Relaxed structures: amorphous Ta0.6La0.4O2.1 on 4H-SiC

The learned potential PET-MAD made the insulator by melting and quenching. DFT then relaxed each cell, the stacks only partly.

A periodic stack with two interfaces, and hydrogen caps where the channel is cut (C120H24La12O75Si120Ta18), relaxed in r2SCAN:
369
Lattice="9.2284 5.328 0 -9.2284 5.328 0 0 0 45.1643" pbc="T T T"
Si -0.019 0.014 0.042
Si -1.523 2.664 0.032
Si 0.016 5.32 0.025
Si 3.066 5.35 0.037
Si -1.523 8.018 0.019
Si 1.542 7.99 0.03
Si 4.633 7.954 0.017
Si 1.553 2.656 0.053
C -3.045 1.772 0.623
C -4.606 4.436 0.577
C 1.542 4.439 0.643
C 4.608 4.449 0.6
C -1.536 4.451 0.588
C -6.138 7.082 0.565
C -3.071 7.107 0.594
C 0.012 7.088 0.62
C 1.529 9.761 0.616
C 0.006 1.791 0.657
C 7.689 4.449 0.653
C 3.074 7.113 0.653
Si -3.067 1.773 2.511
Si -0.002 1.778 2.531
Si -4.613 4.443 2.486
Si -1.54 4.444 2.506
Si 1.539 4.44 2.529
Si 4.615 4.44 2.495
Si 7.686 4.442 2.518
Si -6.146 7.096 2.486
Si -3.079 7.104 2.489
Si 0.003 7.098 2.518
Si 3.076 7.107 2.527
Si 1.539 9.764 2.51
C -1.538 0.888 3.142
C 1.538 0.888 3.142
C -6.152 3.552 3.142
C -3.076 3.552 3.142
C 0 3.552 3.142
C 3.076 3.552 3.142
C 6.152 3.552 3.142
C -4.614 6.216 3.142
C -1.538 6.216 3.142
C 1.538 6.216 3.142
C 4.614 6.216 3.142
C 0 8.88 3.142
Si -1.538 0.888 5.036
Si 1.538 0.888 5.036
Si -6.152 3.552 5.036
Si -3.076 3.552 5.036
Si 0 3.552 5.036
Si 3.076 3.552 5.036
Si 6.152 3.552 5.036
Si -4.614 6.216 5.036
Si -1.538 6.216 5.036
Si 1.538 6.216 5.036
Si 4.614 6.216 5.036
Si 0 8.88 5.036
C -3.076 1.776 5.666
C 0 1.776 5.666
C 3.076 1.776 5.666
C -7.69 4.44 5.666
C -4.614 4.44 5.666
C -1.538 4.44 5.666
C 1.538 4.44 5.666
C 4.614 4.44 5.666
C 7.69 4.44 5.666
C -3.076 7.104 5.666
C 0 7.104 5.666
C 3.076 7.104 5.666
Si -3.076 1.776 7.554
Si 0 1.776 7.554
Si 3.076 1.776 7.554
Si -7.69 4.44 7.554
Si -4.614 4.44 7.554
Si -1.538 4.44 7.554
Si 1.538 4.44 7.554
Si 4.614 4.44 7.554
Si 7.69 4.44 7.554
Si -3.076 7.104 7.554
Si 0 7.104 7.554
Si 3.076 7.104 7.554
C 0 0 8.178
C -4.614 2.664 8.178
C -1.538 2.664 8.178
C 1.538 2.664 8.178
C 4.614 2.664 8.178
C -6.152 5.328 8.178
C -3.076 5.328 8.178
C 0 5.328 8.178
C 3.076 5.328 8.178
C 6.152 5.328 8.178
C -1.538 7.992 8.178
C 1.538 7.992 8.178
Si 0 0 10.071
Si -4.614 2.664 10.071
Si -1.538 2.664 10.071
Si 1.538 2.664 10.071
Si 4.614 2.664 10.071
Si -6.152 5.328 10.071
Si -3.076 5.328 10.071
Si 0 5.328 10.071
Si 3.076 5.328 10.071
Si 6.152 5.328 10.071
Si -1.538 7.992 10.071
Si 1.538 7.992 10.071
C -3.076 1.776 10.702
C 0 1.776 10.702
C 3.076 1.776 10.702
C -7.69 4.44 10.702
C -4.614 4.44 10.702
C -1.538 4.44 10.702
C 1.538 4.44 10.702
C 4.614 4.44 10.702
C 7.69 4.44 10.702
C -3.076 7.104 10.702
C 0 7.104 10.702
C 3.076 7.104 10.702
H -3.076 1.776 11.772
H 0 1.776 11.772
H 3.076 1.776 11.772
H -7.69 4.44 11.772
H -4.614 4.44 11.772
H -1.538 4.44 11.772
H 1.538 4.44 11.772
H 4.614 4.44 11.772
H 7.69 4.44 11.772
H -3.076 7.104 11.772
H 0 7.104 11.772
H 3.076 7.104 11.772
H -3.076 1.776 15.632
H 0 1.776 15.632
H 3.076 1.776 15.632
H -7.69 4.44 15.632
H -4.614 4.44 15.632
H -1.538 4.44 15.632
H 1.538 4.44 15.632
H 4.614 4.44 15.632
H 7.69 4.44 15.632
H -3.076 7.104 15.632
H 0 7.104 15.632
H 3.076 7.104 15.632
C -3.076 1.776 16.702
C 0 1.776 16.702
C 3.076 1.776 16.702
C -7.69 4.44 16.702
C -4.614 4.44 16.702
C -1.538 4.44 16.702
C 1.538 4.44 16.702
C 4.614 4.44 16.702
C 7.69 4.44 16.702
C -3.076 7.104 16.702
C 0 7.104 16.702
C 3.076 7.104 16.702
Si 0 0 17.333
Si -4.614 2.664 17.333
Si -1.538 2.664 17.333
Si 1.538 2.664 17.333
Si 4.614 2.664 17.333
Si -6.152 5.328 17.333
Si -3.076 5.328 17.333
Si 0 5.328 17.333
Si 3.076 5.328 17.333
Si 6.152 5.328 17.333
Si -1.538 7.992 17.333
Si 1.538 7.992 17.333
C 0 0 19.227
C -4.614 2.664 19.227
C -1.538 2.664 19.227
C 1.538 2.664 19.227
C 4.614 2.664 19.227
C -6.152 5.328 19.227
C -3.076 5.328 19.227
C 0 5.328 19.227
C 3.076 5.328 19.227
C 6.152 5.328 19.227
C -1.538 7.992 19.227
C 1.538 7.992 19.227
Si -3.076 1.776 19.85
Si 0 1.776 19.85
Si 3.076 1.776 19.85
Si -7.69 4.44 19.85
Si -4.614 4.44 19.85
Si -1.538 4.44 19.85
Si 1.538 4.44 19.85
Si 4.614 4.44 19.85
Si 7.69 4.44 19.85
Si -3.076 7.104 19.85
Si 0 7.104 19.85
Si 3.076 7.104 19.85
C -3.076 1.776 21.738
C 0 1.776 21.738
C 3.076 1.776 21.738
C -7.69 4.44 21.738
C -4.614 4.44 21.738
C -1.538 4.44 21.738
C 1.538 4.44 21.738
C 4.614 4.44 21.738
C 7.69 4.44 21.738
C -3.076 7.104 21.738
C 0 7.104 21.738
C 3.076 7.104 21.738
Si -1.538 0.888 22.368
Si 1.538 0.888 22.368
Si -6.152 3.552 22.368
Si -3.076 3.552 22.368
Si 0 3.552 22.368
Si 3.076 3.552 22.368
Si 6.152 3.552 22.368
Si -4.614 6.216 22.368
Si -1.538 6.216 22.368
Si 1.538 6.216 22.368
Si 4.614 6.216 22.368
Si 0 8.88 22.368
C -1.538 0.888 24.262
C 1.538 0.888 24.262
C -6.152 3.552 24.262
C -3.076 3.552 24.262
C 0 3.552 24.262
C 3.076 3.552 24.262
C 6.152 3.552 24.262
C -4.614 6.216 24.262
C -1.538 6.216 24.262
C 1.538 6.216 24.262
C 4.614 6.216 24.262
C 0 8.88 24.262
Si 0.002 1.774 24.88
Si 3.073 1.778 24.896
Si -4.621 4.436 24.898
Si -1.535 4.436 24.888
Si 1.538 4.436 24.908
Si 4.612 4.442 24.882
Si -3.077 7.107 24.874
Si -0.003 7.1 24.921
Si 3.081 7.106 24.912
Si 6.144 7.107 24.896
Si -1.538 9.765 24.883
Si 1.536 9.759 24.891
C -3.089 7.109 26.738
C -0.004 1.765 26.761
C 3.061 1.781 26.812
C -4.63 4.446 26.789
C -1.539 4.426 26.78
C 1.534 4.428 26.816
C 4.604 4.441 26.762
C 7.681 4.437 26.772
C 3.086 7.104 26.796
C 6.132 7.112 26.803
C 1.524 9.746 26.78
C -0.019 7.095 26.86
Si 6.132 5.325 27.337
Si -1.544 2.647 27.358
Si 1.513 2.654 27.43
Si 4.618 2.671 27.365
Si -6.176 5.315 27.368
Si -3.081 5.341 27.367
Si -0.007 5.3 27.433
Si 3.077 5.332 27.448
Si -1.59 7.993 27.418
Si -0.007 10.642 27.378
Si -4.633 2.692 27.502
Si 1.564 7.967 27.456
O -0.009 0.027 29.04
O -1.474 2.542 29.035
O 4.715 2.745 29.007
O 6.176 5.318 29.019
O -6.33 5.358 29.03
O -3.036 5.415 28.96
O 1.37 2.535 29.113
O -4.621 2.79 29.132
O -0.008 5.138 29.1
O 3.118 5.332 29.05
O 1.617 7.935 29.083
O -1.75 8.095 29.069
Ta -7.559 6.139 30.275
Ta 7.431 6.229 30.286
Ta -0.194 3.724 30.4
Ta -3.362 8.706 30.378
La 0.058 8.059 30.651
La -3.979 4.884 30.809
La 3.761 6.575 30.768
O -0.147 1.699 31.094
O 7.467 4.487 31.145
O -1.667 4.257 31.26
O -6.123 6.66 31.312
O 6.162 6.961 31.288
O 4.622 4.285 31.449
O -8.061 4.732 31.415
O -3.306 7.261 31.501
O 1.021 4.076 31.779
O 1.774 6.918 32.221
O -5.082 3.48 32.439
La 3.87 2.584 33.066
O -0.369 8.245 33.095
O 1.401 2.04 33.444
La 0.015 0.072 33.48
Ta 0.921 3.849 33.789
O -0.079 5.532 33.81
Ta 0.889 7.158 33.816
O -4.648 5.626 34.071
O 2.574 4.411 34.18
O -1.97 1.167 34.303
Ta -5.204 3.578 34.261
O 4.223 6.934 34.422
O 2.054 8.754 34.452
O -3.517 3.374 35.283
Ta 5.849 6.755 35.427
O -0.699 9.319 35.448
O 0.068 3.338 35.529
O -2.773 7.113 35.743
O 0.864 0.762 35.778
O 3.701 2.34 35.761
O 5.805 4.685 35.798
Ta -4.536 6.173 35.952
O 0.979 6.759 35.964
O -5.63 4.617 36.218
Ta -2.076 8.688 36.454
Ta -0.211 1.935 36.726
La 1.397 9.369 36.819
O -2.091 1.82 36.978
O 4.257 6.629 37.299
La 3.958 4.296 37.443
Ta 0.419 6.379 37.695
O -0.689 8.024 37.738
O -1.049 5.315 37.802
O -4.332 6.364 37.915
O -0.129 0.197 38.135
O 6.37 4.078 38.172
O 0.205 2.813 38.351
O 1.659 5.015 38.469
O 1.857 7.658 38.547
La -2.233 3.659 39.013
Ta 3.636 7.058 39.101
O 2.962 2.67 39.195
Ta 7.624 5.12 39.238
O -4.482 3.129 39.498
O 4.21 5.35 39.619
Ta 1.383 3.462 39.793
Ta -4.734 6.569 39.768
O -2.217 1.372 39.867
O -3.323 5.421 40.366
O -6.039 5.542 40.597
O -3.918 7.975 40.663
O -1.003 9.538 40.687
O -0.659 4.076 40.761
O 0.851 2.099 41.086
O 0.274 6.895 41.146
O 3.028 7.219 41.137
O 1.819 4.566 41.338
La -8.154 4.993 41.882
La -1.98 6.947 41.85
La -4.596 4.037 42.086
La 4.672 4.572 42.101
Ta 1.689 6.471 42.216
Ta 0.063 3.443 42.466
O -6.242 5.119 43.45
O 0.115 5.22 43.441
O -3.044 5.33 43.43
O 4.664 2.74 43.461
O -1.346 2.8 43.492
O 6.156 5.33 43.513
O 2.914 5.451 43.549
O 1.523 7.893 43.508
O -0.022 0.142 43.595
O 1.446 2.75 43.561
O 4.649 7.814 43.575
O -1.401 8.052 43.581
Si 4.63 2.673 45.08
Si -6.166 5.288 45.09
Si -3.075 5.345 45.086
Si 6.17 5.325 45.124
